Relaxed structures from a DFT study of one Ne atom in amorphous SiO2

They can include metastable forms, forms that only their symmetry keeps from distorting, and reference structures, such as a clean host or a free molecule. Many lattices were held, and may come from another functional. Learned potentials proposed many of the starting structures, and made any amorphous part.

A cell of the film with one added Ne (1 Ne, 72 O and 36 Si atoms), relaxed in r2SCAN+rVV10:
109
Lattice="11.7281 0.0129 -0.0083 0.0129 11.4017 0.174 -0.0083 0.174 11.5722" pbc="T T T"
Si 3.396 1.831 0.226
Si 11.465 8.781 0.227
Si 2.352 10.312 0.247
O 2.458 0.525 0.264
O 3.643 5.277 0.4
Si 5.247 5.381 0.514
O 0.788 9.959 0.512
O 8.781 6.44 0.843
O 7.838 11.151 0.937
O 11.367 3.274 1.024
O 3.221 9.477 1.342
O 10.853 8.033 1.54
O 5.85 9.439 1.534
O 3.833 2.45 1.667
Si 9.356 7.493 1.932
Si 7.332 9.974 1.925
O 8.355 8.746 2.036
O 5.478 5.638 2.099
Ne 1.983 7.073 2.26
Si 4.473 9.846 2.296
Si 0.064 3.67 2.53
O 4.378 11.428 2.487
Si 4.501 1.521 2.818
O 1.602 3.271 2.777
O 11.624 5.27 2.88
O 6.083 1.776 3.055
O 8.704 1.372 3.328
O 9.47 6.691 3.337
O 7.169 10.673 3.38
O 10.817 2.85 3.481
Si 4.923 5.552 3.632
Si 7.237 0.802 3.683
O 3.835 4.373 3.788
O 4.455 9.283 3.796
Si 2.701 3.239 3.97
Si 10.799 6.056 4.032
O 3.549 1.845 4.089
Si 9.42 2.558 4.175
O 8.329 3.766 4.184
O 4.165 6.832 4.25
O 6.262 5.398 4.517
O 11.504 7.31 4.799
Si 4.112 8.261 4.986
O 10.494 4.987 5.228
O 7.033 0.797 5.278
O 1.821 3.365 5.317
Si 7.311 4.451 5.254
O 2.636 8.637 5.549
O 9.738 2.11 5.689
O 6.437 3.299 5.979
O 9.605 8.831 5.975
Si 10.924 7.91 6.204
O 5.114 8.348 6.263
O 8.175 5.271 6.361
Si 6.671 1.79 6.493
Si 9.769 5.28 6.667
Si 2.068 3.696 6.864
O 2.256 5.307 6.936
O 0.406 8.677 6.944
O 9.357 11.145 6.9
Si 9.375 1.3 7.039
Si 2.014 8.817 7.032
O 5.325 1.238 7.143
O 10.338 6.71 7.132
O 7.199 9.572 7.142
Si 8.816 9.66 7.125
O 3.395 2.988 7.398
O 7.907 1.776 7.542
Si 5.811 8.87 7.631
O 2.385 10.228 7.732
O 0.847 3.23 7.799
O 10.114 4.199 7.8
O 2.706 7.672 7.981
O 10.502 1.636 8.139
Si 4.374 2.01 8.189
Si 2.236 6.166 8.296
Si 11.116 3.103 8.439
O 4.871 9.906 8.472
O 9.311 9.14 8.583
O 6.142 7.638 8.655
O 0.714 6.245 8.836
O 3.555 0.802 8.891
Si 3.454 10.588 8.908
O 5.319 2.937 9.143
O 3.086 5.384 9.436
O 11.193 3.271 10.035
O 7.897 6.112 9.984
O 8.487 11.202 10.04
Si 6.826 7.339 10.098
Si 8.879 9.622 10.06
O 2.888 10.074 10.342
Si 0.269 6.412 10.373
O 10.435 6.171 10.452
O 7.621 8.704 10.557
O 7.324 2.036 10.701
Si 5.888 2.746 10.656
O 2.692 3.196 10.938
Si 2.63 4.817 10.901
O 0.569 7.904 10.898
O 10.147 9.493 11.033
Si 8.331 0.846 11.107
Si 9.029 5.74 11.079
O 4.862 1.627 11.237
O 1.148 5.361 11.24
O 5.771 6.834 11.227
Si 10.34 3.095 11.401
O 9.107 4.165 11.419
O 9.722 1.597 11.495
O 5.88 4.164 11.474

A cell of the film with one added Ne (1 Ne, 72 O and 36 Si atoms), relaxed in r2SCAN+rVV10:
109
Lattice="11.7281 0.0129 -0.0083 0.0129 11.4017 0.174 -0.0083 0.174 11.5722" pbc="T T T"
Si 3.398 1.825 0.226
Si 11.47 8.775 0.215
Si 2.362 10.302 0.247
O 2.465 0.515 0.264
O 3.64 5.274 0.399
Si 5.245 5.379 0.513
O 0.796 9.951 0.492
O 8.787 6.445 0.84
O 7.838 11.153 0.938
O 11.366 3.282 1.027
O 3.219 9.464 1.353
O 10.862 8.035 1.534
O 5.854 9.437 1.541
O 3.829 2.445 1.667
Si 9.365 7.497 1.929
Si 7.337 9.975 1.928
O 8.364 8.749 2.036
O 5.474 5.632 2.1
Si 4.475 9.84 2.302
Ne 11.565 0.231 2.477
Si 0.068 3.679 2.532
O 4.377 11.423 2.486
Si 4.5 1.516 2.816
O 1.599 3.258 2.78
O 11.653 5.282 2.886
O 6.082 1.774 3.047
O 8.703 1.383 3.325
O 9.483 6.692 3.331
O 7.178 10.675 3.383
O 10.806 2.88 3.484
Si 4.913 5.551 3.63
Si 7.239 0.807 3.681
O 3.831 4.367 3.79
O 4.463 9.284 3.805
Si 2.699 3.231 3.972
Si 10.811 6.062 4.032
O 3.55 1.838 4.09
Si 9.412 2.572 4.176
O 8.315 3.775 4.185
O 4.143 6.833 4.233
O 6.248 5.409 4.524
O 11.511 7.317 4.804
Si 4.108 8.256 4.985
O 10.492 4.996 5.227
O 7.031 0.808 5.275
O 1.819 3.356 5.319
Si 7.301 4.461 5.257
O 2.637 8.641 5.554
O 9.732 2.12 5.688
O 6.428 3.308 5.983
O 9.61 8.84 5.971
Si 10.925 7.915 6.207
O 5.113 8.328 6.26
O 8.17 5.279 6.361
Si 6.665 1.798 6.492
Si 9.764 5.287 6.665
Si 2.065 3.691 6.865
O 2.26 5.302 6.931
O 9.348 11.153 6.895
Si 9.368 1.307 7.037
O 0.406 8.679 6.95
Si 2.014 8.816 7.037
O 5.322 1.239 7.139
O 10.332 6.717 7.132
O 7.197 9.564 7.128
Si 8.813 9.665 7.118
O 3.388 2.981 7.406
O 7.901 1.783 7.541
Si 5.813 8.86 7.623
O 2.386 10.224 7.742
O 0.841 3.232 7.799
O 10.109 4.205 7.799
O 2.705 7.667 7.982
O 10.494 1.64 8.137
Si 4.374 2.007 8.192
Si 2.238 6.159 8.293
Si 11.109 3.107 8.439
O 4.876 9.902 8.461
O 9.306 9.146 8.577
O 6.145 7.634 8.654
O 0.713 6.234 8.829
O 3.562 0.795 8.896
Si 3.464 10.582 8.911
O 5.319 2.934 9.144
O 3.088 5.378 9.433
O 11.187 3.273 10.035
O 7.896 6.111 9.985
O 8.491 11.203 10.043
Si 6.826 7.338 10.098
Si 8.879 9.622 10.056
O 2.912 10.062 10.348
O 10.435 6.164 10.446
Si 0.268 6.402 10.366
O 7.62 8.704 10.555
O 7.327 2.037 10.701
Si 5.89 2.744 10.656
O 2.695 3.189 10.937
Si 2.631 4.811 10.898
O 0.57 7.894 10.887
O 10.149 9.486 11.025
Si 8.333 0.847 11.11
Si 9.03 5.739 11.079
O 4.866 1.624 11.24
O 1.147 5.352 11.233
O 5.77 6.833 11.228
Si 10.339 3.098 11.405
O 9.104 4.165 11.424
O 9.723 1.598 11.502
O 5.879 4.163 11.474

A cell of the film with one added Ne (1 Ne, 72 O and 36 Si atoms), relaxed in r2SCAN+rVV10:
109
Lattice="11.7281 0.0129 -0.0083 0.0129 11.4017 0.174 -0.0083 0.174 11.5722" pbc="T T T"
O 2.466 0.528 0.244
Si 3.4 1.837 0.204
Si 11.47 8.788 0.194
Si 2.362 10.315 0.225
O 3.642 5.286 0.379
Si 5.248 5.39 0.492
O 0.797 9.964 0.474
O 8.792 6.452 0.816
O 7.845 11.158 0.916
O 11.372 3.289 1
O 3.221 9.476 1.327
O 10.865 8.044 1.512
O 5.857 9.444 1.516
O 3.836 2.456 1.645
Si 9.368 7.503 1.906
Si 7.34 9.981 1.905
O 8.365 8.754 2.015
O 5.48 5.643 2.078
Si 4.477 9.849 2.276
Si 0.073 3.685 2.506
O 4.383 11.432 2.461
Si 4.505 1.524 2.794
O 1.605 3.267 2.755
Ne 11.494 11.428 2.85
O 11.656 5.288 2.862
O 6.087 1.782 3.029
O 8.708 1.387 3.302
O 9.487 6.697 3.307
O 7.179 10.682 3.359
O 10.814 2.88 3.456
Si 4.921 5.559 3.608
Si 7.243 0.812 3.66
O 3.838 4.375 3.766
O 4.463 9.292 3.779
Si 2.704 3.24 3.948
Si 10.816 6.069 4.008
O 3.553 1.846 4.067
Si 9.42 2.575 4.15
O 8.325 3.78 4.161
O 4.153 6.84 4.215
O 6.257 5.413 4.5
O 11.514 7.325 4.779
Si 4.114 8.265 4.962
Si 7.31 4.466 5.233
O 10.501 5.001 5.202
O 7.039 0.811 5.254
O 1.825 3.368 5.294
O 2.641 8.646 5.531
O 9.743 2.122 5.662
O 6.438 3.312 5.959
O 9.612 8.843 5.95
Si 10.93 7.922 6.183
O 5.119 8.344 6.237
O 8.179 5.284 6.337
Si 6.676 1.803 6.47
Si 9.774 5.292 6.641
Si 2.074 3.701 6.84
O 2.268 5.312 6.91
O 0.411 8.686 6.926
O 9.358 11.158 6.873
Si 9.38 1.312 7.012
Si 2.019 8.824 7.014
O 5.333 1.246 7.121
O 10.341 6.722 7.109
O 7.202 9.577 7.111
Si 8.819 9.671 7.098
O 3.4 2.992 7.376
O 7.914 1.791 7.517
Si 5.816 8.873 7.603
O 2.39 10.234 7.716
O 0.853 3.24 7.777
O 10.12 4.21 7.773
O 2.711 7.678 7.961
O 10.508 1.645 8.111
Si 4.382 2.017 8.167
Si 2.244 6.17 8.271
Si 11.12 3.112 8.414
O 4.878 9.913 8.441
O 6.146 7.644 8.631
O 9.312 9.153 8.558
O 0.719 6.246 8.806
O 3.564 0.808 8.869
Si 3.465 10.594 8.887
O 5.326 2.945 9.12
O 3.092 5.388 9.413
O 11.195 3.278 10.01
O 7.898 6.12 9.962
Si 8.88 9.633 10.035
O 8.49 11.214 10.018
Si 6.828 7.348 10.076
Si 0.271 6.416 10.341
O 2.91 10.078 10.324
O 10.438 6.176 10.418
O 7.623 8.714 10.533
Si 5.892 2.755 10.634
O 7.328 2.045 10.684
O 2.694 3.202 10.919
Si 2.632 4.824 10.878
O 0.569 7.91 10.861
O 10.149 9.502 11.007
Si 8.336 0.855 11.087
Si 9.034 5.749 11.053
O 4.865 1.635 11.213
O 1.149 5.368 11.212
O 5.772 6.843 11.205
Si 10.345 3.106 11.378
O 9.111 4.174 11.396
O 9.727 1.607 11.476
O 5.88 4.173 11.451

A cell of the film with one added Ne (1 Ne, 72 O and 36 Si atoms), relaxed in r2SCAN+rVV10:
109
Lattice="11.7281 0.0129 -0.0083 0.0129 11.4017 0.174 -0.0083 0.174 11.5722" pbc="T T T"
Si 3.4 1.824 0.249
Si 11.477 8.778 0.233
O 2.48 0.506 0.302
Si 2.376 10.293 0.286
O 3.639 5.274 0.405
Si 5.242 5.385 0.525
O 0.81 9.94 0.539
O 8.769 6.444 0.869
O 7.839 11.16 0.952
O 11.365 3.283 1.05
O 3.229 9.457 1.394
O 10.86 8.022 1.538
O 5.862 9.438 1.563
O 3.83 2.449 1.688
Si 9.363 7.498 1.947
Si 7.344 9.982 1.944
O 5.461 5.641 2.113
O 8.375 8.76 2.053
Si 4.487 9.841 2.334
O 4.388 11.425 2.513
Si 0.067 3.679 2.556
Si 4.503 1.521 2.836
O 1.6 3.261 2.8
O 11.649 5.282 2.912
O 6.085 1.786 3.059
O 8.7 1.396 3.345
O 9.484 6.7 3.352
O 7.185 10.684 3.398
O 10.81 2.875 3.511
Si 4.903 5.561 3.644
Si 7.237 0.815 3.695
O 3.829 4.37 3.811
O 4.483 9.289 3.837
Si 2.7 3.232 3.993
O 3.554 1.841 4.111
Si 10.81 6.069 4.055
Si 9.405 2.588 4.192
O 8.315 3.798 4.186
O 4.127 6.839 4.251
O 6.244 5.429 4.53
O 11.511 7.325 4.823
Si 4.111 8.259 5.011
O 7.015 0.812 5.288
O 1.817 3.349 5.338
Si 7.295 4.477 5.258
O 10.488 5.005 5.252
O 2.643 8.657 5.583
O 9.701 2.147 5.713
O 6.417 3.32 5.973
O 9.616 8.867 5.981
Si 10.923 7.931 6.221
O 5.117 8.315 6.286
O 8.158 5.294 6.368
Si 6.636 1.812 6.493
Si 9.749 5.308 6.683
Si 2.042 3.689 6.886
O 2.24 5.3 6.946
O 9.329 11.175 6.915
O 0.406 8.686 6.97
O 5.287 1.258 7.132
Si 9.33 1.33 7.056
O 10.316 6.74 7.145
Si 2.014 8.82 7.065
O 7.198 9.565 7.143
Si 8.813 9.68 7.133
O 3.352 2.98 7.454
O 7.859 1.796 7.556
Si 5.818 8.857 7.643
O 0.804 3.236 7.803
O 10.084 4.239 7.832
O 2.384 10.22 7.786
O 2.696 7.661 8.004
O 10.439 1.675 8.166
Si 4.359 2.008 8.215
Si 2.223 6.154 8.309
Si 11.078 3.131 8.46
O 4.881 9.897 8.482
O 9.314 9.159 8.589
O 6.155 7.635 8.675
O 0.698 6.229 8.848
O 3.575 0.787 8.931
Si 3.472 10.574 8.947
O 5.316 2.934 9.158
O 3.073 5.367 9.445
Ne 0.673 0.513 9.614
O 7.896 6.108 10.008
O 11.18 3.291 10.055
Si 6.833 7.341 10.12
Si 8.89 9.63 10.072
O 8.491 11.208 10.057
Si 0.265 6.406 10.388
O 2.934 10.052 10.389
O 10.431 6.177 10.486
O 7.639 8.703 10.573
O 7.329 2.044 10.714
Si 5.89 2.75 10.671
Si 2.623 4.806 10.914
O 0.576 7.902 10.895
O 2.685 3.183 10.96
O 10.166 9.507 11.037
Si 8.334 0.853 11.123
Si 9.025 5.741 11.108
O 5.772 6.841 11.246
O 4.869 1.631 11.261
O 1.143 5.355 11.255
Si 10.338 3.104 11.427
O 9.726 1.602 11.515
O 5.88 4.17 11.486
O 9.101 4.168 11.453

A cell of the film with one added Ne (1 Ne, 72 O and 36 Si atoms), relaxed in r2SCAN+rVV10:
109
Lattice="11.5768 0.2785 -0.1733 0.2785 11.6497 -0.3982 -0.1733 -0.3982 12.0152" pbc="T T T"
O 2.837 7.271 -0.087
O 5.137 8.747 -0.088
Si 1.228 6.988 0.005
Si 5.297 3.136 0.095
O 0.29 8.322 0.108
Si 11.193 0.371 0.209
Si 0.32 3.057 0.576
Si 3.816 8.292 0.734
O 11.554 1.812 0.829
O 4.291 4.179 0.845
O 2.9 9.645 0.791
O 10.868 10.901 0.804
O 9.375 8.604 0.964
Si 10.86 9.3 1.011
O 1.822 3.349 1.077
O 10.863 4.334 1.106
O 5.776 2.052 1.223
O 1.034 6.277 1.426
Si 3.12 3.781 1.911
O 7.097 7.469 1.984
O 9.399 6.208 2.08
O 4.394 7.667 2.122
Si 8.7 7.655 2.122
Si 10.434 5.046 2.477
O 11.309 9.144 2.567
Si 5.129 1.797 2.713
O 3.682 2.531 2.771
O 2.751 4.996 2.917
Si 1.47 5.99 2.945
Si 5.818 7.868 2.917
O 4.865 0.252 3.131
O 5.972 9.448 3.188
O 9.74 3.929 3.372
O 0.125 5.296 3.532
O 9.024 8.34 3.571
O 6.152 2.528 3.727
O 1.821 7.33 3.764
Si 10.369 9.187 3.898
Si 5.465 10.797 3.885
O 5.875 7.002 4.29
O 9.918 10.679 4.297
O 9.419 1.665 4.524
Si 9.457 3.268 4.785
O 6.655 11.429 4.754
O 4.279 10.386 4.905
O 11.272 8.492 5.04
Si 6.448 3.278 5.12
O 7.978 3.774 5.21
Si 1.282 7.888 5.193
O 5.487 4.564 5.291
Si 9.569 0.401 5.516
Si 5.633 6.143 5.648
O 2.063 9.238 5.587
O 10.547 3.685 5.931
Si 3.248 10.184 6.129
O 1.565 6.686 6.226
O 6.242 2.191 6.303
O 4.247 6.682 6.287
O 10.919 0.612 6.375
Si 6.722 0.654 6.449
O 8.327 0.455 6.579
O 6.841 6.268 6.734
O 2.439 0.012 6.898
Si 2.876 6.343 7.093
Si 10.277 3.919 7.532
O 2.851 4.79 7.452
O 9.058 4.949 7.538
O 3.823 9.525 7.507
O 5.926 0.115 7.745
Si 10.894 1.112 7.916
O 3.225 2.317 7.947
Si 7.853 5.904 7.955
O 9.949 2.428 8.119
Si 2.361 0.977 8.18
O 10.626 11.486 8.337
O 2.779 7.266 8.418
O 7.152 9.545 8.378
O 0.809 1.294 8.489
O 11.466 4.53 8.457
O 8.514 7.29 8.48
Ne 11.512 8.03 8.479
Si 3.279 3.78 8.627
Si 6.744 11.076 8.696
Si 3.599 8.597 8.828
O 4.731 4.179 9.188
O 7.139 5.088 9.158
O 5.05 8.092 9.315
Si 8.11 8.608 9.303
O 2.956 0.245 9.477
Si 9.545 11.175 9.49
O 7.816 0.174 9.585
O 9.374 9.558 9.703
O 2.216 3.874 9.837
O 5.629 11.172 9.853
Si 0.65 4.184 10.066
Si 5.922 4.709 10.138
O 2.818 9.287 10.07
O 7.283 8.134 10.624
Si 4.026 0.352 10.665
Si 5.741 7.655 10.708
O 0.553 5.625 10.828
O 5.556 6.067 10.93
O 4.341 1.896 10.967
O 0.056 2.988 11.001
O 9.832 0.26 11.188
O 6.24 3.591 11.29
O 1.05 10.73 11.315
Si 2.534 10.129 11.44
O 3.626 11.323 11.561

A cell of the film with one added Ne (1 Ne, 72 O and 36 Si atoms), relaxed in r2SCAN+rVV10:
109
Lattice="11.5768 0.2785 -0.1733 0.2785 11.6497 -0.3982 -0.1733 -0.3982 12.0152" pbc="T T T"
O 3.809 11.729 -0.449
O 2.848 7.281 -0.09
O 5.147 8.758 -0.083
Si 1.241 6.99 0.004
Si 5.303 3.139 0.102
O 0.298 8.321 0.11
Si 11.191 0.372 0.213
Si 0.316 3.06 0.575
Si 3.825 8.3 0.736
O 11.536 1.819 0.832
O 4.287 4.177 0.848
O 2.908 9.652 0.798
O 10.868 10.898 0.804
O 9.383 8.595 0.968
Si 10.866 9.297 1.012
O 1.817 3.345 1.082
O 10.866 4.353 1.095
O 5.783 2.058 1.232
O 1.054 6.279 1.427
Si 3.118 3.776 1.915
O 7.1 7.471 1.993
O 9.393 6.202 2.098
O 4.399 7.674 2.125
Si 8.703 7.654 2.131
Si 10.439 5.045 2.477
O 11.318 9.142 2.568
Si 5.129 1.795 2.717
O 3.679 2.522 2.768
O 2.754 4.988 2.926
Si 1.478 5.989 2.947
Si 5.821 7.87 2.925
O 4.869 0.248 3.13
O 5.983 9.449 3.201
O 9.767 3.906 3.362
O 0.13 5.3 3.53
O 9.031 8.346 3.576
O 6.14 2.526 3.74
O 1.83 7.328 3.768
Si 10.377 9.192 3.899
Si 5.473 10.8 3.891
O 5.87 7 4.295
O 9.931 10.686 4.291
O 9.398 1.669 4.541
Si 9.455 3.273 4.783
O 6.659 11.445 4.755
O 4.289 10.389 4.912
O 11.281 8.5 5.043
Si 6.453 3.287 5.123
Ne 1.652 2.608 5.166
O 7.977 3.805 5.182
Si 1.29 7.89 5.194
O 5.481 4.564 5.305
Si 9.573 0.401 5.522
O 2.074 9.238 5.59
Si 5.628 6.145 5.656
O 10.54 3.693 5.932
Si 3.256 10.187 6.134
O 1.564 6.688 6.231
O 6.283 2.202 6.315
O 4.245 6.69 6.299
O 10.929 0.619 6.372
Si 6.736 0.657 6.456
O 8.338 0.433 6.592
O 6.837 6.269 6.741
O 2.448 0.014 6.901
Si 2.873 6.351 7.102
Si 10.275 3.921 7.534
O 2.853 4.798 7.463
O 9.05 4.942 7.543
O 3.828 9.529 7.515
O 5.93 0.12 7.747
Si 10.906 1.118 7.913
O 3.241 2.323 7.945
Si 7.85 5.904 7.959
O 9.953 2.428 8.119
Si 2.373 0.985 8.179
O 10.643 11.492 8.336
O 2.764 7.28 8.424
O 7.153 9.543 8.375
O 0.82 1.309 8.482
O 11.465 4.533 8.458
O 8.519 7.288 8.476
Si 3.285 3.783 8.632
Si 6.749 11.076 8.694
Si 3.598 8.602 8.835
O 4.732 4.188 9.2
O 7.139 5.094 9.168
O 5.047 8.088 9.319
Si 8.117 8.608 9.296
O 2.961 0.256 9.481
Si 9.556 11.173 9.482
O 7.825 0.17 9.58
O 9.388 9.553 9.685
O 2.217 3.865 9.838
O 5.635 11.171 9.852
Si 0.652 4.183 10.066
O 2.824 9.299 10.077
Si 5.924 4.716 10.15
O 7.29 8.14 10.62
Si 4.035 0.356 10.667
Si 5.747 7.661 10.711
O 0.563 5.625 10.829
O 5.563 6.075 10.943
O 4.357 1.897 10.969
O 0.056 2.987 10.999
O 9.834 0.253 11.185
O 6.244 3.6 11.302
O 1.058 10.742 11.329
Si 2.541 10.139 11.449

A cell of the film with one added Ne (1 Ne, 72 O and 36 Si atoms), relaxed in r2SCAN+rVV10:
109
Lattice="11.5768 0.2785 -0.1733 0.2785 11.6497 -0.3982 -0.1733 -0.3982 12.0152" pbc="T T T"
O 3.804 11.728 -0.449
O 2.841 7.275 -0.085
O 5.143 8.75 -0.088
Si 1.234 6.989 0.005
Si 5.305 3.139 0.097
O 0.296 8.323 0.113
Si 11.193 0.37 0.215
Si 0.32 3.057 0.579
Ne 7.398 10.928 0.586
Si 3.822 8.295 0.736
O 11.549 1.813 0.833
O 4.291 4.179 0.842
O 2.907 9.649 0.796
O 10.868 10.9 0.808
O 9.382 8.597 0.967
Si 10.864 9.299 1.015
O 1.823 3.344 1.08
O 10.864 4.337 1.106
O 5.789 2.062 1.228
O 1.039 6.274 1.425
Si 3.123 3.779 1.911
O 7.1 7.471 1.989
O 9.398 6.205 2.089
O 4.398 7.67 2.124
Si 8.703 7.654 2.128
Si 10.434 5.043 2.48
O 11.312 9.145 2.571
Si 5.138 1.8 2.715
O 3.689 2.531 2.77
O 2.753 4.993 2.917
Si 1.472 5.987 2.944
Si 5.821 7.87 2.922
O 4.875 0.254 3.129
O 5.978 9.45 3.192
O 9.741 3.922 3.371
O 0.128 5.292 3.532
O 9.028 8.341 3.576
O 6.156 2.53 3.733
O 1.822 7.328 3.762
Si 10.372 9.19 3.902
Si 5.471 10.801 3.887
O 5.872 7.005 4.294
O 9.918 10.681 4.298
O 9.414 1.665 4.529
Si 9.456 3.268 4.787
O 6.66 11.434 4.757
O 4.285 10.393 4.907
O 11.277 8.498 5.044
Si 6.45 3.282 5.126
O 7.98 3.779 5.213
Si 1.287 7.889 5.191
O 5.487 4.566 5.296
Si 9.569 0.401 5.52
O 2.071 9.238 5.582
Si 5.632 6.146 5.653
O 10.549 3.683 5.932
Si 3.252 10.187 6.128
O 1.567 6.688 6.226
O 6.247 2.194 6.309
O 4.248 6.686 6.298
O 10.921 0.612 6.377
Si 6.726 0.656 6.455
O 8.33 0.454 6.586
O 6.843 6.269 6.736
O 2.44 0.013 6.899
Si 2.874 6.349 7.099
Si 10.279 3.918 7.533
O 2.85 4.798 7.462
O 9.059 4.945 7.539
O 3.825 9.53 7.509
O 5.929 0.116 7.75
Si 10.896 1.113 7.918
O 3.225 2.321 7.944
Si 7.856 5.903 7.955
O 9.951 2.428 8.121
Si 2.364 0.98 8.181
O 10.629 11.488 8.341
O 2.764 7.279 8.419
O 7.156 9.542 8.378
O 0.811 1.296 8.491
O 11.469 4.528 8.458
O 8.522 7.288 8.476
Si 3.28 3.781 8.63
Si 6.746 11.072 8.698
Si 3.597 8.603 8.83
O 4.734 4.176 9.188
O 7.141 5.091 9.161
O 5.047 8.09 9.313
Si 8.116 8.604 9.301
O 2.959 0.251 9.479
Si 9.549 11.171 9.492
O 7.818 0.169 9.591
O 9.383 9.552 9.698
O 2.219 3.871 9.841
O 5.629 11.165 9.853
Si 0.653 4.184 10.068
Si 5.924 4.71 10.139
O 2.825 9.296 10.075
O 7.286 8.128 10.618
Si 4.031 0.353 10.667
Si 5.742 7.655 10.705
O 0.558 5.627 10.827
O 5.552 6.068 10.928
O 4.355 1.894 10.968
O 0.058 2.989 11.004
O 9.832 0.255 11.191
O 6.245 3.596 11.292
O 1.054 10.733 11.325
Si 2.539 10.135 11.446

A cell of the film with one added Ne (1 Ne, 72 O and 36 Si atoms), relaxed in r2SCAN+rVV10:
109
Lattice="11.5768 0.2785 -0.1733 0.2785 11.6497 -0.3982 -0.1733 -0.3982 12.0152" pbc="T T T"
O 3.811 11.727 -0.449
O 2.839 7.278 -0.087
O 5.144 8.748 -0.086
Si 1.232 6.991 0.009
Si 5.299 3.138 0.097
O 0.291 8.322 0.119
Si 11.201 0.372 0.214
Si 0.321 3.058 0.592
Si 3.823 8.294 0.736
O 11.553 1.813 0.836
O 4.289 4.178 0.848
O 2.911 9.649 0.797
O 10.874 10.907 0.81
O 9.368 8.627 0.968
Si 10.86 9.307 1.017
O 1.822 3.345 1.098
O 10.86 4.327 1.128
O 5.779 2.054 1.223
O 1.044 6.27 1.427
Si 3.125 3.782 1.923
O 7.1 7.467 1.991
O 9.419 6.232 2.069
O 4.397 7.662 2.122
Si 8.701 7.67 2.125
Si 10.434 5.061 2.487
O 11.309 9.145 2.572
Si 5.139 1.8 2.716
O 3.693 2.535 2.783
O 2.759 4.999 2.927
Si 1.476 5.991 2.948
Si 5.819 7.866 2.92
Ne 1.674 11.405 3.021
O 4.874 0.256 3.135
O 5.969 9.448 3.184
O 9.709 3.976 3.396
O 0.132 5.299 3.538
O 9.023 8.351 3.577
O 6.168 2.532 3.723
O 1.823 7.335 3.762
Si 10.37 9.194 3.904
Si 5.47 10.796 3.886
O 5.872 7.006 4.296
O 9.924 10.688 4.297
O 9.452 1.677 4.504
Si 9.46 3.275 4.796
O 6.666 11.416 4.756
O 4.283 10.39 4.906
O 11.275 8.499 5.044
Si 6.444 3.273 5.126
O 7.979 3.745 5.25
Si 1.285 7.894 5.191
O 5.491 4.565 5.289
Si 9.58 0.417 5.506
O 2.065 9.245 5.582
Si 5.635 6.143 5.653
O 10.555 3.686 5.939
Si 3.25 10.189 6.128
O 1.57 6.693 6.226
O 6.205 2.18 6.298
O 4.251 6.68 6.301
O 10.927 0.62 6.374
Si 6.722 0.655 6.445
O 8.332 0.491 6.562
O 6.846 6.264 6.736
O 2.443 0.017 6.898
Si 2.875 6.349 7.1
Si 10.283 3.916 7.541
O 2.844 4.797 7.465
O 9.064 4.946 7.546
O 3.824 9.528 7.507
O 5.94 0.109 7.746
Si 10.899 1.111 7.917
O 3.223 2.323 7.95
Si 7.857 5.9 7.957
O 9.955 2.426 8.127
Si 2.366 0.979 8.183
O 10.631 11.479 8.33
O 2.767 7.278 8.422
O 7.16 9.54 8.381
O 0.813 1.29 8.498
O 11.472 4.525 8.467
O 8.521 7.285 8.479
Si 3.278 3.784 8.634
Si 6.755 11.072 8.698
Si 3.599 8.602 8.83
O 4.734 4.181 9.188
O 7.142 5.088 9.162
O 5.051 8.092 9.314
Si 8.12 8.603 9.303
O 2.966 0.245 9.477
Si 9.557 11.168 9.489
O 7.827 0.167 9.589
O 9.389 9.549 9.699
O 2.221 3.875 9.849
O 5.638 11.172 9.854
Si 0.654 4.186 10.077
Si 5.924 4.71 10.14
O 2.829 9.296 10.076
O 7.288 8.131 10.622
Si 4.036 0.354 10.666
Si 5.744 7.656 10.706
O 0.554 5.632 10.829
O 5.556 6.069 10.93
O 4.349 1.898 10.966
O 0.06 2.996 11.018
O 9.846 0.255 11.184
O 6.241 3.596 11.295
O 1.062 10.735 11.326
Si 2.546 10.135 11.448
